Relaxed crystal structures

MgCO3 (R-3c), relaxed in rev-vdW-DF2:
{"group": "R-3c", "cell": {"a": 4.664, "c": 14.991}, "sites": [["Mg", "6b", 0, 0, 0], ["C", "6a", 0, 0, 0.25], ["O", "18e", 0.2773, 0, 0.25]]}

COF2 (Cmcm), relaxed in rev-vdW-DF2:
{"group": "Cmcm", "cell": {"a": 8.312, "b": 4.976, "c": 5.806}, "sites": [["C", "4c", 0, 0.8315, 0.25], ["O", "4c", 0, 0.0697, 0.25], ["F", "8g", 0.1291, 0.6756, 0.25]]}

CAsOF7 (Cm), relaxed in r2SCAN+D4:
{"group": "Cm", "cell": {"a": 6.959, "b": 7.612, "c": 4.983, "beta": 95.13}, "sites": [["C", "2a", 0, 0, 0], ["As", "2a", 0.3706, 0, 0.7423], ["O", "2a", 0.1738, 0, 0.0363], ["F", "2a", 0.5364, 0, 0.5142], ["F", "2a", 0.8928, 0, 0.1959], ["F", "2a", 0.9012, 0, 0.771], ["F", "4b", 0.2273, 0.1601, 0.5867], ["F", "4b", 0.4827, 0.1577, 0.9503]]}

CO2 (R-3m), relaxed in rev-vdW-DF2:
{"group": "R-3m", "cell": {"a": 5.325, "c": 5.472}, "sites": [["C", "3a", 0, 0, 0], ["O", "6c", 0, 0, 0.2139]]}

TaCOF7 (Cm), relaxed in rev-vdW-DF2:
{"group": "Cm", "cell": {"a": 7.327, "b": 7.941, "c": 5.119, "beta": 92.75}, "sites": [["C", "2a", 0, 0, 0], ["Ta", "2a", 0.3819, 0, 0.7069], ["O", "2a", 0.1646, 0, 0.0104], ["F", "2a", 0.5606, 0, 0.4653], ["F", "2a", 0.9029, 0, 0.2049], ["F", "2a", 0.8968, 0, 0.7858], ["F", "4b", 0.228, 0.1673, 0.5523], ["F", "4b", 0.4805, 0.1668, 0.941]]}

GeCOF6 (P1), relaxed in rev-vdW-DF2:
{"group": "P1", "cell": {"a": 5.409, "b": 4.846, "c": 5.449, "alpha": 91.72, "beta": 93.75, "gamma": 104.39}, "sites": [["Ge", "1a", 0.99, 0.012, 0.99], ["O", "1a", 0.4749, 0.823, 0.2363], ["C", "1a", 0.447, 0.6824, 0.4121], ["F", "1a", 0.2619, 0.6643, 0.5619], ["F", "1a", 0.5943, 0.5169, 0.4885], ["F", "1a", 0.7438, 0.0643, 0.7988], ["F", "1a", 0.2676, 0.1789, 0.8672], ["F", "1a", 0.9535, 0.6506, 0.9966], ["F", "1a", 1.0038, 0.1524, 0.2842]]}

CAsOF7 (P21/m), relaxed in rev-vdW-DF2:
{"group": "P2_1/m", "cell": {"a": 7.117, "b": 7.801, "c": 5.058, "beta": 91.88}, "sites": [["C", "2e", 0.8799, 0.25, 0.2213], ["O", "2e", 0.0495, 0.25, 0.2522], ["As", "2e", 0.2607, 0.25, 0.9539], ["F", "2e", 0.7682, 0.25, 0.4185], ["F", "2e", 0.7879, 0.25, 0.9964], ["F", "2e", 0.4297, 0.25, 0.7224], ["F", "4f", 0.1195, 0.4062, 0.7979], ["F", "4f", 0.3582, 0.407, 0.1561]]}

CAsOF7 (P21/c), relaxed in rev-vdW-DF2:
{"group": "P2_1/c", "cell": {"a": 5.072, "b": 10.532, "c": 10.527, "beta": 88.73}, "sites": [["As", "4e", 0.9461, 0.7428, 0.0092], ["O", "4e", 0.2564, 0.8447, 0.1051], ["C", "4e", 0.2346, 0.9263, 0.1857], ["F", "4e", 0.4369, 0.9812, 0.235], ["F", "4e", 1.0151, 0.9691, 0.234], ["F", "4e", 0.7089, 0.6625, 0.9292], ["F", "4e", 0.7944, 0.732, 0.1579], ["F", "4e", 0.8045, 0.8931, 0.9911], ["F", "4e", 0.1423, 0.6141, 0.0441], ["F", "4e", 0.1479, 0.7743, 0.8771]]}

CAsOF7 (P-1), relaxed in rev-vdW-DF2:
{"group": "P-1", "cell": {"a": 5.509, "b": 6.886, "c": 7.856, "alpha": 93.78, "beta": 72.51, "gamma": 104.26}, "sites": [["As", "2i", 0.5683, 0.7546, 0.2398], ["O", "2i", 0.6777, 0.0767, 0.2431], ["C", "2i", 0.8804, 0.1825, 0.2604], ["F", "2i", 0.0749, 0.1208, 0.2783], ["F", "2i", 0.9239, 0.376, 0.2621], ["F", "2i", 0.4716, 0.4988, 0.2373], ["F", "2i", 0.6924, 0.7666, 0.4196], ["F", "2i", 0.4647, 0.7967, 0.0623], ["F", "2i", 0.8837, 0.7718, 0.0948], ["F", "2i", 0.2748, 0.7914, 0.3858]]}
